Relaxed structures: amorphous SiO2/HfO2 with an oxide layer of 75% Mg and 25% Po

Each slab has the added oxide between SiO2 below and HfO2 above. Learned potentials melted, quenched and relaxed it. DFT then relaxed only its middle, for up to 12 steps.

A slab (Hf24Mg6O106Po2Si24), relaxed in r2SCAN:
162
Lattice="10.5 0 0 0 10.5 0 0 0 28" pbc="T T F"
O 4.412 6.795 5.091
O 7.144 5.593 5.192
O 6.762 8.245 5.231
O 9.366 8.758 5.239
O 7.743 0.365 5.425
O 1.712 7.989 5.421
O 1.966 5.513 5.627
Si 6.051 6.814 5.606
O 9.973 4.476 5.673
Si 2.872 6.86 5.812
Si 7.913 9.271 5.82
O 7.751 3.126 5.97
Si 8.308 4.665 5.996
O 5.55 1.588 6.101
Si 0.274 8.526 6.059
Si 7.18 1.645 6.3
Si 0.908 4.649 6.533
O 0.64 10.018 6.55
O 3.124 0.401 6.651
O 1.903 3.441 7.056
Si 4.538 0.977 7.219
O 5.881 6.712 7.218
O 10.245 7.582 7.259
O 8.402 5.485 7.393
O 3.268 7.054 7.389
Si 1.796 0.036 7.521
O 7.734 9.245 7.468
O 4.245 4.676 7.594
O 7.498 1.3 7.878
O 0.429 5.288 7.965
Si 4.544 6.226 7.976
Si 9.655 6.299 8.044
Si 3.195 3.532 8.068
O 5.365 10.351 8.069
O 4.045 2.17 8.177
O 1.057 1.199 8.416
Si 6.973 10.341 8.427
O 2.264 9.379 8.567
O 2.443 3.371 9.518
O 4.625 6.357 9.537
O 9.267 6.598 9.572
Si 1.741 1.904 9.769
O 7.049 10.373 10.04
Po 9.136 3.035 10.207
Si 2.015 9.608 10.155
O 2.685 0.678 10.432
O 7.703 4.58 10.521
O 0.543 9.665 10.671
O 0.59 2.194 10.835
Si 8.811 5.736 10.908
O 3.048 8.521 10.912
Mg 3.69 6.487 11.098
O 10.066 4.664 11.253
Si 6.459 0.395 11.488
O 8.635 1.68 11.515
Mg 10.275 0.521 11.85
O 5.97 1.904 11.769
O 5.008 10.057 11.756
O 3.401 2.936 12.115
O 8.452 6.735 12.094
Si 3.989 8.894 12.23
Mg 3.211 1.002 12.449
O 2.65 5.679 12.526
O 7.409 10.241 12.604
O 4.562 7.492 12.725
O 1.301 0.919 13.108
Hf 5.281 3.151 13.218
Po 2.016 3.95 13.168
O 5.741 5.04 13.171
O 2.984 9.573 13.276
O 0.325 8.971 13.442
Mg 9.636 7.502 13.533
Mg 7.201 6.446 13.686
Si 1.454 9.99 13.893
O 4.345 1.3 14.062
Si 7.705 9.89 14.141
O 8.011 8.351 14.239
O 3.633 4.063 14.421
O 9.061 5.712 14.438
Hf 4.21 6.112 14.353
O 8.848 0.494 14.614
O 6.221 2.589 14.994
O 6.397 10.319 15.111
Si 5.414 1.185 15.235
O 5.886 6.664 15.24
O 9.284 3.105 15.343
O 2.584 6.418 15.437
O 1.694 10.243 15.432
Si 9.147 4.734 15.684
Si 9.031 1.56 15.82
O 7.865 4.873 16.703
O 10.332 5.181 16.741
O 5.026 0.996 16.805
O 10.194 1.087 16.866
O 7.755 1.415 16.884
O 5.309 4.887 17.141
O 0.139 8.296 17.1
O 7.819 8.359 17.069
Hf 1.556 6.627 17.173
Hf 6.494 6.632 17.234
O 2.579 8.41 17.197
O 5.327 8.398 17.206
Mg 6.659 3.301 17.321
Hf 6.643 9.969 17.405
Hf 1.426 10.08 17.362
O 2.252 1.688 17.457
O 2.258 4.468 17.452
Si 1.818 3.084 18.169
Hf 9.29 8.299 18.547
Hf 9.297 4.941 18.601
Hf 9.199 1.344 18.674
Hf 4.065 1.359 18.678
O 8.31 3.167 18.719
Hf 4.08 4.831 18.667
O 2.941 6.54 18.706
O 8.118 6.521 18.703
Hf 3.966 8.351 18.654
O 8.132 10.137 18.802
O 2.939 10.162 18.847
O 0.359 3.079 18.91
O 5.454 2.968 18.964
O 0.203 6.523 19.032
O 0.16 10.154 19.049
O 5.435 6.593 19.07
O 5.478 10.201 19.073
O 2.974 3.076 19.327
O 4.342 1.345 20.739
O 9.596 1.343 20.715
O 4.341 4.844 20.738
O 9.594 4.842 20.715
O 4.341 8.343 20.739
O 9.594 8.342 20.715
O 1.624 1.336 20.925
O 6.869 1.346 20.923
O 1.623 4.838 20.922
O 6.868 4.843 20.924
O 1.624 8.339 20.925
O 6.866 8.344 20.925
Hf 0.509 3.088 21.201
Hf 5.754 3.093 21.221
Hf 0.508 6.589 21.201
Hf 5.754 6.592 21.221
Hf 0.509 10.088 21.203
Hf 5.754 10.095 21.22
Hf 3.089 1.337 22.322
Hf 8.346 1.343 22.303
Hf 3.088 4.838 22.32
Hf 8.346 4.842 22.303
Hf 3.089 8.337 22.322
Hf 8.345 8.342 22.303
O 1.941 3.088 22.738
O 4.385 3.091 22.697
O 7.199 3.095 22.739
O 9.639 3.089 22.671
O 1.941 6.587 22.739
O 4.385 6.589 22.696
O 7.199 6.592 22.737
O 9.638 6.593 22.67
O 1.941 10.087 22.743
O 4.384 10.091 22.695
O 7.198 10.095 22.738
O 9.637 10.092 22.671

A slab (Hf24Mg6O106Po2Si24), relaxed in r2SCAN:
162
Lattice="10.5 0 0 0 10.5 0 0 0 28" pbc="T T F"
O 4.008 6.889 5.044
O 0.987 2.714 5.182
O 1.86 5.415 5.17
O 1.375 8.033 5.228
O 0.278 0.039 5.375
O 5.607 4.732 5.414
O 6.736 7.254 5.429
Si 2.464 6.873 5.641
O 9.162 8.438 5.582
Si 5.41 6.345 5.738
O 5.872 1.86 5.765
Si 0.933 4.253 5.804
O 9.908 4.815 5.909
Si 0.179 8.973 5.881
Si 1.073 1.298 6.034
O 6.916 9.828 6.028
Si 6.163 3.413 6.232
Si 7.649 8.38 6.22
O 2.594 0.757 6.255
O 7.766 3.491 6.25
Si 6.219 0.589 6.762
Si 8.824 4.387 7.05
O 1.383 4.031 7.333
O 5.21 6.527 7.337
O 2.664 7.051 7.261
O 4.829 0.07 7.458
O 0.377 8.959 7.479
O 0.527 1.597 7.564
Si 3.307 0.58 7.71
O 5.564 3.476 7.732
O 8.032 5.595 7.73
O 7.77 8.082 7.83
O 7.292 1.156 7.874
Si 3.836 6.4 8.188
O 3.392 2.081 8.332
Si 0.557 3.048 8.312
O 9.531 3.603 8.29
O 3.46 4.846 8.31
Si 4.21 3.451 8.596
O 2.446 10.055 8.672
Si 8.045 6.819 8.786
Si 1.072 9.257 8.881
O 9.522 6.705 9.424
Si 7.372 1.345 9.495
O 4.19 7.021 9.636
O 1.321 7.919 9.734
O 0.853 2.479 9.828
O 0.098 10.185 9.79
O 8.892 1.656 9.921
O 6.884 6.913 9.921
O 6.377 2.462 10.059
O 6.982 10.438 10.222
Si 10.373 1.231 10.348
O 4.265 3.543 10.251
Si 0.337 6.789 10.402
O 1.152 5.412 10.604
Si 5.461 7.279 10.648
O 5.283 8.806 11.184
Si 5.35 2.706 11.425
Si 5.962 10.253 11.472
O 4.954 1.042 11.602
Hf 2.646 4.4 11.738
O 10.22 7.394 11.783
O 0.005 0.864 11.896
O 5.34 6.246 11.887
Mg 10.142 9.375 12.043
O 6.679 3.12 12.395
O 1.586 3.089 12.624
O 4.26 3.395 12.556
O 6.778 10.185 12.856
Mg 9.519 5.79 12.959
O 9.155 3.874 13.138
O 2.507 5.822 13.088
Mg 10.407 2.244 13.308
Si 7.79 3.092 13.553
O 8.447 1.565 13.69
O 9.149 9.465 13.717
O 7.897 6.566 13.816
Si 7.931 0.016 13.945
Po 2.871 1.674 13.946
Po 5.958 6.018 13.882
O 0.19 6.512 14.369
O 1.032 1.148 14.538
Si 1.703 5.931 14.507
O 5.455 7.783 14.473
Mg 9.242 7.829 14.836
O 3.163 10.282 14.874
O 7.167 3.599 14.966
O 1.736 4.442 15.148
Mg 3.884 8.533 15.193
O 7.354 0.007 15.427
O 2.559 7.001 15.431
O 2.99 2.266 15.9
Hf 1.952 0.266 16.546
O 8.766 8.037 16.685
O 5.879 5.576 16.778
O 0.723 9.092 16.93
O 0.581 1.876 17.02
O 5.624 1.982 16.954
Hf 1.707 3.612 16.961
Hf 6.837 3.736 16.983
O 3.29 9.042 17.061
O 6.143 8.87 17.236
Hf 6.902 0.394 17.287
O 0.936 5.56 17.27
Hf 1.919 7.414 17.355
O 8.136 2.244 17.543
O 8.335 5.1 17.47
Hf 7.205 7.026 17.518
O 2.954 0.892 18.141
O 3.282 3.826 18.159
Hf 9.738 8.887 18.442
O 8.487 10.459 18.427
O 3.412 7.032 18.538
Hf 9.807 1.721 18.558
Hf 4.398 2.119 18.564
Hf 9.897 5.571 18.593
Hf 4.637 8.766 18.563
Mg 4.575 5.4 18.654
O 0.218 3.647 18.914
O 5.857 3.72 18.947
O 5.579 0.223 18.975
O 8.568 7.197 19.01
O 0.601 7.322 18.998
O 0.421 0.103 19.068
O 5.852 7.151 19.065
O 4.584 1.931 20.68
O 9.834 1.934 20.669
O 4.584 5.43 20.68
O 9.838 5.436 20.666
O 4.58 8.938 20.681
O 9.834 8.945 20.666
O 1.866 1.935 20.871
O 7.112 1.932 20.874
O 1.866 5.433 20.868
O 7.112 5.435 20.866
O 1.863 8.937 20.873
O 7.11 8.935 20.867
Hf 0.753 7.184 21.149
Hf 0.749 0.187 21.154
Hf 5.995 0.184 21.163
Hf 0.751 3.683 21.151
Hf 5.998 3.683 21.16
Hf 5.997 7.184 21.161
Hf 3.335 1.932 22.266
Hf 8.589 1.933 22.256
Hf 3.334 5.43 22.264
Hf 8.588 5.435 22.251
Hf 3.333 8.934 22.267
Hf 8.587 8.936 22.252
O 4.631 0.183 22.642
O 9.883 0.187 22.629
O 4.632 3.68 22.636
O 9.882 3.686 22.622
O 4.632 7.183 22.636
O 9.885 7.188 22.619
O 2.188 0.185 22.687
O 7.441 0.182 22.685
O 2.187 3.684 22.687
O 7.442 3.688 22.682
O 2.19 7.182 22.682
O 7.444 7.186 22.68

A slab (Hf24Mg6O106Po2Si24), relaxed in r2SCAN:
162
Lattice="10.5 0 0 0 10.5 0 0 0 29" pbc="T T F"
O 7.545 0.778 5.493
O 10.329 0.141 5.609
O 1.851 8.677 5.721
O 4.796 1.503 5.837
O 2.401 5.958 5.939
O 2.276 0.732 5.987
O 6.737 3.185 6.005
Si 8.825 0.057 6.221
Si 6.364 1.635 6.25
O 4.416 7.71 6.222
O 8.548 8.969 6.216
Si 1.202 10.078 6.314
O 6.147 5.694 6.417
Si 2.773 7.508 6.374
O 2.776 3.269 6.497
Si 3.366 1.736 6.604
Si 2.027 4.667 6.907
O 0.393 4.509 6.953
Si 6.69 4.343 7.117
O 9.346 6.672 7.157
Si 5.548 6.995 7.178
Si 8.456 7.984 7.482
O 8.212 4.478 7.66
O 6.854 7.806 7.69
O 8.913 0.657 7.753
O 6.475 1.238 7.832
Si 9.656 5.201 7.768
O 0.888 9.844 7.905
O 2.497 7.604 7.974
O 3.584 1.217 8.119
O 5.593 3.934 8.259
O 2.55 5.073 8.395
O 4.798 6.534 8.539
Si 7.773 1.135 8.816
O 9.142 8.653 8.787
Si 3.217 6.475 8.884
Si 0.05 9.358 9.207
O 10.115 5.268 9.316
O 8.289 2.514 9.451
Si 3.545 1.262 9.73
Si 5.518 3.502 9.862
O 7.419 0.085 10.008
O 9.919 0.074 10.149
O 5.021 1.963 10.086
O 2.369 2.18 10.348
O 4.46 4.594 10.338
O 0.908 8.46 10.264
O 7.763 6.025 10.403
O 3.704 10.312 10.404
O 3.116 6.758 10.489
Si 9.254 5.6 10.676
Mg 5.669 10.292 10.918
Si 8.233 2.888 11.03
O 6.708 3.591 11.029
Si 3.532 5.401 11.383
Mg 3.159 8.639 11.434
Si 8.673 10.407 11.356
O 9.233 4.099 11.484
O 2.143 4.619 11.585
O 10.1 6.593 11.669
Si 2.148 2.949 11.791
Mg 6.437 5.882 11.81
Si 0.257 8.1 11.777
O 5.126 8.606 11.842
O 8.557 1.543 11.868
O 9.586 9.185 12.111
O 7.225 9.922 12.292
O 3.644 2.818 12.516
O 0.886 2.574 12.624
O 4.508 5.76 12.589
O 1.608 8.038 12.687
O 7.25 7.272 12.907
Si 6.373 8.628 12.915
Mg 10.178 3.798 13.479
O 8.499 4.664 14.194
Po 3.793 3.868 14.259
Mg 8.422 6.678 14.37
O 5.758 8.791 14.404
O 5.714 3.449 14.499
O 0.936 5.06 14.514
Mg 1.481 7.02 14.502
O 10.107 7.738 14.853
O 2.987 2.241 15.04
O 6.658 6.124 15.468
Hf 7.26 4.098 15.591
O 3.28 6.742 15.629
O 9.729 10.308 15.632
O 10.112 3.155 15.733
Hf 5.203 7.441 15.79
Si 0.5 4.51 15.993
Si 9.979 8.771 16.115
O 7.512 2.109 16.435
Hf 9.524 1.42 16.761
O 10.292 5.705 16.814
O 1.834 4.178 16.873
Hf 2.899 2.178 17.002
O 8.757 8.145 17.061
O 0.779 8.794 17.102
O 4.457 1.027 17.192
O 5.571 8.956 17.208
O 4.274 3.854 17.301
O 1.091 1.267 17.4
O 7.851 4.599 17.513
O 4.987 6.426 17.631
Hf 6.318 0.695 17.651
Hf 3.1 5.694 17.693
O 8.281 0.111 17.794
Hf 8.952 6.251 18.174
O 2.664 7.393 18.684
O 9.652 2.273 18.755
O 6.35 2.148 19.014
O 7.26 7.346 18.995
Po 5.306 7.984 19.026
O 2.817 2.374 19.134
Hf 1.218 8.657 19.06
Hf 8.439 9.108 19.078
Hf 8.031 3.463 19.204
Hf 4.68 3.46 19.252
O 9.947 7.637 19.319
Hf 1.053 1.488 19.416
O 6.444 9.908 19.505
O 3.259 4.948 19.554
O 9.431 4.931 19.616
O 2.325 10.285 19.598
O 6.302 4.63 19.726
O 10.109 10.234 19.68
O 1.101 3.555 21.311
O 4.602 3.555 21.309
O 8.105 3.557 21.307
O 1.094 8.806 21.304
O 4.603 8.805 21.304
O 8.113 8.807 21.304
O 1.101 0.834 21.498
O 4.603 0.83 21.5
O 8.104 0.833 21.495
O 1.1 6.081 21.5
O 4.601 6.08 21.501
O 8.102 6.083 21.496
Hf 2.849 4.966 21.794
Hf 6.352 4.967 21.791
Hf 9.85 4.964 21.791
Hf 2.849 10.219 21.787
Hf 6.355 10.218 21.785
Hf 9.852 10.214 21.789
Hf 1.101 2.3 22.893
Hf 4.603 2.302 22.89
Hf 8.104 2.3 22.889
Hf 1.099 7.553 22.888
Hf 4.602 7.553 22.887
Hf 8.104 7.553 22.887
O 9.852 1.149 23.316
O 2.852 1.154 23.314
O 6.353 1.153 23.314
O 2.852 3.595 23.266
O 6.354 3.595 23.262
O 9.848 3.592 23.265
O 2.85 6.406 23.316
O 6.352 6.405 23.314
O 9.849 6.401 23.316
O 2.848 8.846 23.255
O 6.354 8.845 23.255
O 9.853 8.844 23.267

A slab (Hf24Mg6O106Po2Si24), relaxed in r2SCAN:
162
Lattice="10.5 0 0 0 10.5 0 0 0 28" pbc="T T F"
O 6.318 6.711 5.24
O 3.939 5.173 5.263
O 8.316 8.392 5.418
O 1.421 1.264 5.494
O 9.181 1.003 5.56
O 1.202 4.577 5.558
O 3.978 0.631 5.694
O 5.67 9.144 5.726
O 0.269 9.429 5.694
O 8.992 4.563 5.756
O 10.44 6.802 5.766
O 6.534 1.057 5.919
Si 5.37 5.598 5.931
Si 6.825 8.054 6.001
Si 0.126 0.5 6.077
O 6.305 4.277 6.088
Si 9.786 8.22 6.124
Si 2.709 4.539 6.15
Si 10.389 5.257 6.239
Si 5.329 0.082 6.369
Si 2.78 1.459 6.363
O 3.137 3.019 6.448
Si 7.97 1.132 6.641
Si 7.769 4.099 6.746
O 8.038 2.604 7.276
O 4.993 6.322 7.332
O 2.613 5.385 7.535
O 7.034 8.044 7.63
O 0.086 0.824 7.689
O 9.595 8.329 7.74
O 8.042 10.459 7.753
O 2.591 0.856 7.864
O 10.423 5.112 7.873
O 5.168 0.045 7.992
O 7.86 4.992 8.096
Si 8.206 8.943 8.319
Si 3.793 6.082 8.375
Si 1.27 0.757 8.791
Si 9.235 4.966 8.965
O 3.402 7.535 9.073
Si 5.065 0.102 9.583
O 0.972 9.882 9.633
O 1.359 2.058 9.676
O 4.199 5.312 9.735
O 9.389 3.639 9.874
O 9.108 6.284 9.921
O 8.467 8.909 9.864
O 3.671 9.931 10.045
O 5.1 1.563 10.263
O 6.191 9.659 10.267
Si 3.501 8.384 10.451
Si 8.802 7.606 10.765
O 2.18 4.178 10.875
Si 1.714 2.662 11.1
Si 0.817 9.214 11.118
Si 3.627 4.858 11.192
O 2.179 8.336 11.379
Si 9.34 3.218 11.467
O 10.152 8.143 11.471
O 4.753 3.783 11.611
O 7.395 7.558 11.622
O 4.724 8.027 11.565
Si 6.256 8.758 11.632
Si 4.586 2.195 11.67
O 2.956 1.89 11.854
O 8.238 2.201 11.926
O 0.336 2.585 11.927
O 0.629 0.01 12.049
O 9.411 4.673 12.179
O 3.352 5.762 12.482
O 6.443 9.667 12.923
O 5.405 1.755 12.976
Mg 7.443 0.95 13.148
Mg 3.938 7.299 13.451
O 0.444 6.347 13.606
Si 9.968 5.036 13.653
Po 0.681 0.778 13.895
Mg 2.171 5.118 14.143
O 9.237 0.54 14.272
O 0.446 3.972 14.368
O 8.53 5.289 14.432
O 1.283 9.491 14.496
O 5.348 7.686 14.736
O 8.936 8.007 14.669
Hf 5.102 2.337 14.93
Mg 7.289 6.994 14.851
Mg 5.702 9.652 14.878
O 2.684 6.962 15.016
Hf 0.267 7.788 15.013
O 6.783 0.831 15.127
O 3.63 3.817 15.098
O 3.973 0.631 15.16
O 6.675 3.486 15.497
Hf 8.437 0.276 16.256
Po 8.376 4.237 16.266
O 10.449 6.414 16.567
Hf 3.848 7.474 16.588
O 7.45 9.046 16.647
O 9.543 1.994 16.725
O 7.601 6.118 16.704
O 10.068 9.352 16.715
O 4.982 5.77 16.785
O 4.929 9.293 16.762
O 4.585 2.304 17.013
Hf 3.578 0.302 17.107
Hf 3.589 4.273 17.12
Mg 8.831 7.675 17.307
O 2.485 8.958 17.365
O 1.714 3.753 17.631
O 1.767 0.894 17.74
O 2.634 6.1 17.67
O 7.23 0.756 17.965
Hf 0.336 2.313 18.216
O 7.205 3.973 18.166
Hf 0.768 5.726 18.244
Hf 6.279 9.235 18.327
Hf 0.75 9.489 18.295
Hf 6.077 2.329 18.417
Hf 6.278 5.944 18.367
O 4.877 7.583 18.706
O 4.758 0.493 18.815
O 4.723 4.094 18.844
O 10 4.151 18.785
O 7.415 7.594 18.766
O 10.362 7.609 18.81
O 10.021 0.524 18.897
O 0.745 2.323 20.458
O 5.995 2.324 20.46
O 0.746 5.832 20.456
O 5.996 5.829 20.46
O 0.747 9.33 20.457
O 5.996 9.33 20.459
O 3.468 2.333 20.653
O 8.717 2.334 20.653
O 3.468 5.832 20.654
O 8.717 5.833 20.652
O 3.468 9.332 20.653
O 8.719 9.331 20.653
Hf 4.584 0.582 20.943
Hf 9.834 0.583 20.941
Hf 4.582 4.083 20.946
Hf 9.831 4.084 20.942
Hf 4.583 7.584 20.943
Hf 9.834 7.583 20.941
Hf 1.998 2.33 22.042
Hf 7.248 2.33 22.044
Hf 1.997 5.832 22.042
Hf 7.248 5.832 22.044
Hf 1.997 9.331 22.042
Hf 7.249 9.331 22.043
O 0.704 0.582 22.414
O 5.955 0.583 22.416
O 0.705 4.084 22.412
O 5.955 4.082 22.417
O 0.704 7.584 22.414
O 5.955 7.586 22.416
O 3.145 0.582 22.466
O 8.396 0.581 22.466
O 3.145 4.082 22.47
O 8.396 4.083 22.47
O 3.145 7.582 22.467
O 8.397 7.58 22.468

A slab (Hf24Mg6O106Po2Si24), relaxed in r2SCAN:
162
Lattice="10.5 0 0 0 10.5 0 0 0 29" pbc="T T F"
O 1.486 5.811 5.471
O 2.027 2.975 5.726
O 1.448 0.438 5.764
O 0.643 8.482 5.827
O 9.312 0.175 6.145
O 3.98 1.221 6.142
O 10.128 4.132 6.223
Si 1.259 4.335 6.184
O 6.756 0.891 6.307
Si 1.515 7.2 6.38
O 5.111 9.277 6.388
Si 0.287 9.986 6.386
Si 2.407 1.551 6.46
O 3.102 7.544 6.593
Si 5.26 0.381 6.713
Si 8.188 0.898 7.119
Si 4.492 8.036 7.271
O 8.543 2.497 7.446
O 7.865 5.227 7.4
Si 9.067 4.085 7.479
O 5.612 6.841 7.467
O 1.867 4.511 7.687
O 0.76 6.857 7.786
O 0.387 9.993 8.009
O 2.063 1.444 8.09
O 5.217 0.581 8.313
Si 6.961 6.324 8.266
O 8.077 10.421 8.464
Si 0.943 5.465 8.607
O 10.018 4.666 8.73
O 7.754 7.709 8.698
O 4.125 8.691 8.728
Si 0.948 0.635 9.011
Si 7.711 9.15 9.381
Si 4.861 9.972 9.421
O 6.468 5.376 9.476
O 10.497 1.748 9.632
O 1.503 5.761 10.091
O 6.263 9.453 10.092
O 4.854 3.241 10.223
O 4.066 5.79 10.326
O 1.508 10.252 10.275
O 4.116 0.477 10.483
Si 5.332 4.803 10.499
O 8.688 9.004 10.652
O 8.586 3.086 10.805
O 2.724 8.003 10.884
Si 2.718 6.392 10.959
Si 4.361 1.977 11.134
Si 9.825 2.156 11.11
Si 1.674 9.126 11.41
O 8.897 6.389 11.633
Mg 8.075 4.656 11.65
Si 9.284 7.895 11.78
O 0.355 8.275 11.809
O 9.514 0.829 11.925
O 6.063 4.96 11.904
O 3.042 2.448 11.953
O 0.484 2.997 12.006
Mg 7.985 10.318 12.095
O 5.536 1.69 12.211
O 2.648 6.021 12.536
O 2.275 9.709 12.802
Si 1.764 2.74 12.92
O 8.539 8.601 13.066
O 6.507 10.138 13.402
Si 5.558 0.928 13.642
O 7.819 4.046 13.628
Mg 6.229 5.235 13.77
O 1.609 1.47 13.953
O 2.051 3.993 13.96
Si 2.871 5.401 14.007
Si 2.527 0.12 14.116
O 4.096 0.537 14.201
O 9.012 1.895 14.514
O 4.426 5.218 14.47
O 6.295 1.991 14.608
Hf 7.239 8.539 14.582
Si 7.672 2.842 14.705
O 5.359 7.903 14.676
O 7.449 6.411 14.981
O 9.984 7.272 15.108
O 2.455 6.478 15.199
Po 9.236 5.455 15.358
Mg 1.204 8.03 15.432
O 1.986 9.848 15.437
Po 9.853 0.681 15.837
O 7.894 9.883 15.818
Hf 4.579 6.728 16.007
O 7.736 3.553 16.131
O 0.467 1.966 16.983
O 5.743 5.579 17.181
O 3.519 7.809 17.343
O 8.663 1.127 17.447
O 8.772 5.527 17.353
O 0.975 8.179 17.424
O 6.053 8.308 17.387
O 6.058 1.141 17.538
O 0.752 4.84 17.461
O 3.274 4.815 17.519
O 3.128 1.397 17.595
Mg 2.191 10.029 17.643
Mg 7.216 2.759 17.812
O 8.586 8.318 17.807
Hf 2.038 3.121 17.866
Hf 7.228 10.037 17.904
Hf 1.937 6.462 17.978
Hf 7.249 6.736 18.045
O 0.529 10.283 18.768
Hf 4.63 1.322 18.967
O 5.726 3.192 19
Hf 4.692 4.853 19.042
Hf 10.091 8.477 19.047
Hf 9.931 1.449 19.093
Hf 9.857 4.846 19.054
Hf 4.624 8.345 19.098
O 0.64 3.078 19.338
O 8.565 3.133 19.335
O 0.502 6.595 19.379
O 3.28 9.922 19.389
O 5.803 9.982 19.37
O 3.277 3.132 19.519
O 3.221 6.571 19.547
O 5.804 6.619 19.474
O 8.563 10.19 19.541
O 8.469 6.399 19.61
O 4.425 1.326 21.176
O 9.671 1.336 21.164
O 4.429 4.829 21.174
O 9.673 4.833 21.168
O 4.429 8.321 21.179
O 9.676 8.33 21.169
O 1.898 1.321 21.36
O 7.144 1.336 21.368
O 1.898 4.821 21.362
O 7.146 4.838 21.373
O 1.902 8.32 21.367
O 7.147 8.333 21.371
Hf 3.014 3.073 21.653
Hf 8.26 3.086 21.653
Hf 3.016 6.569 21.657
Hf 8.262 6.585 21.657
Hf 3.015 10.072 21.658
Hf 8.259 10.085 21.651
Hf 0.424 1.324 22.748
Hf 5.676 1.331 22.762
Hf 0.426 4.822 22.751
Hf 5.675 4.831 22.764
Hf 0.427 8.322 22.752
Hf 5.677 8.329 22.766
O 4.382 3.081 23.131
O 9.632 3.081 23.124
O 4.379 6.573 23.139
O 9.63 6.58 23.13
O 4.378 10.078 23.137
O 9.629 10.085 23.122
O 1.574 3.07 23.175
O 6.824 3.082 23.183
O 1.571 6.569 23.176
O 6.824 6.585 23.189
O 1.569 10.071 23.175
O 6.821 10.083 23.181

A slab (Hf24Mg6O106Po2Si24), relaxed in r2SCAN:
162
Lattice="10.5 0 0 0 10.5 0 0 0 29" pbc="T T F"
O 3.78 10.468 5.489
O 1.109 0.936 5.568
O 6.567 9.819 5.748
O 9.047 0.356 5.778
O 8.426 7.992 5.906
Si 2.573 0.771 6.248
Si 8.095 9.594 6.28
Si 10.237 1.318 6.403
O 10.096 2.97 6.413
O 6.473 6.124 6.405
Si 5.128 10.182 6.413
O 3.135 2.263 6.587
O 8.878 5.301 6.652
Si 7.968 6.648 6.762
O 5.051 3.951 6.932
O 5.435 1.147 7.095
O 4.681 8.892 7.298
Si 4.541 2.48 7.383
Si 9.962 4.317 7.375
Si 5.628 5.337 7.555
O 0.673 5.413 7.654
O 2.347 10.496 7.684
O 8.275 9.634 7.893
O 10.433 0.871 7.957
O 2.32 7.533 8.073
O 4.578 6.407 8.163
O 7.896 7.128 8.331
Si 3.906 7.888 8.312
Si 0.96 6.769 8.548
O 10.276 7.886 8.536
Si 1.273 0.52 8.788
O 9.624 3.639 8.822
O 6.603 4.826 8.754
Si 8.754 8.41 8.844
O 4.354 2.448 8.989
O 1.99 1.779 9.542
O 4.04 8.315 9.839
O 0.937 9.967 9.95
Si 3.504 1.711 10.132
O 1.177 6.23 10.088
Si 6.647 5.29 10.318
O 8.486 8.894 10.324
Si 9.265 3.693 10.388
O 4.033 0.247 10.559
O 8.797 2.225 10.847
O 8.1 4.751 10.813
O 6.504 6.812 10.869
O 5.413 4.538 11.021
Si 3.897 9.229 11.148
O 0.051 4.125 11.26
O 6.25 2.107 11.537
O 3.692 2.636 11.475
Si 0.927 5.495 11.517
Si 1.114 10.078 11.59
Si 5.164 3.246 11.939
O 2.439 9.101 11.878
Si 8.633 9.338 11.859
Si 7.763 1.818 12.032
O 1.357 1.035 12.109
O 5.093 8.703 12.132
O 7.935 0.237 12.245
O 10.213 9.444 12.196
O 2.162 4.848 12.333
Si 6.269 7.551 12.323
O 0.074 6.572 12.42
Mg 2.031 2.756 12.618
O 7.696 8.303 12.702
O 8.057 2.607 13.412
O 5.226 3.641 13.469
O 5.921 6.558 13.549
Si 10.384 6.823 14.026
Po 7.465 4.767 14.224
Po 3.261 5.943 14.291
O 2.738 2.288 14.414
O 8.925 6.432 14.587
O 0.182 8.343 14.551
O 0.201 1.488 14.741
O 1.069 5.854 14.668
Mg 8.921 2.106 15.085
Mg 4.813 2.7 15.181
O 5.259 0.728 15.332
Mg 6.671 10.026 15.396
Si 1.624 1.857 15.457
Hf 10.491 10.014 15.497
O 8.547 0.211 15.559
O 9.048 3.978 15.595
O 3.53 4.475 15.568
O 3.213 7.471 15.584
O 6.508 4.044 15.809
O 1.869 0.317 16.07
Mg 0.342 4.805 16.12
Mg 3.839 0.344 16.584
O 1.423 2.988 16.652
O 7.181 9.174 17.227
O 4.191 2.334 17.308
O 9.95 9.339 17.338
O 7.055 2.116 17.43
O 9.532 2.117 17.445
O 1.833 5.71 17.393
O 9.732 5.89 17.429
O 7.234 5.855 17.533
O 4.255 9.145 17.455
Hf 8.081 3.932 17.567
O 4.42 5.751 17.603
Hf 3.225 7.376 17.605
Hf 3.128 4.074 17.666
Hf 8.24 0.505 17.809
Hf 8.301 7.488 17.863
O 1.593 7.767 18.803
O 1.497 0.635 18.854
Hf 5.519 2.167 18.933
Hf 0.392 2.305 18.943
Hf 0.476 5.804 18.966
Hf 5.781 5.765 19.049
Hf 5.553 9.281 19.002
O 1.568 3.936 19.101
O 6.728 3.943 19.111
Hf 0.547 9.458 19.093
O 6.797 0.411 19.186
O 9.499 4.057 19.312
O 6.856 7.591 19.263
O 4.25 3.954 19.432
O 9.575 7.548 19.437
O 9.485 0.447 19.455
O 4.349 0.501 19.477
O 4.307 7.498 19.463
O 0.169 2.261 21.093
O 5.422 2.262 21.099
O 0.172 5.758 21.091
O 5.421 5.763 21.099
O 0.171 9.259 21.093
O 5.424 9.259 21.097
O 2.896 2.264 21.295
O 8.142 2.263 21.287
O 2.894 5.765 21.294
O 8.144 5.765 21.286
O 2.894 9.266 21.295
O 8.146 9.263 21.287
Hf 4.01 0.514 21.586
Hf 9.259 0.514 21.575
Hf 4.01 4.016 21.584
Hf 9.258 4.013 21.573
Hf 4.008 7.516 21.585
Hf 9.26 7.514 21.574
Hf 1.423 2.263 22.679
Hf 6.676 2.261 22.681
Hf 1.422 5.761 22.679
Hf 6.677 5.764 22.68
Hf 1.421 9.262 22.681
Hf 6.678 9.26 22.681
O 0.13 0.513 23.048
O 0.129 4.014 23.047
O 0.129 7.513 23.048
O 2.57 0.514 23.11
O 5.384 0.512 23.056
O 7.825 0.512 23.102
O 2.571 4.014 23.107
O 5.383 4.016 23.056
O 7.823 4.014 23.099
O 2.568 7.514 23.108
O 5.382 7.518 23.055
O 7.825 7.512 23.104
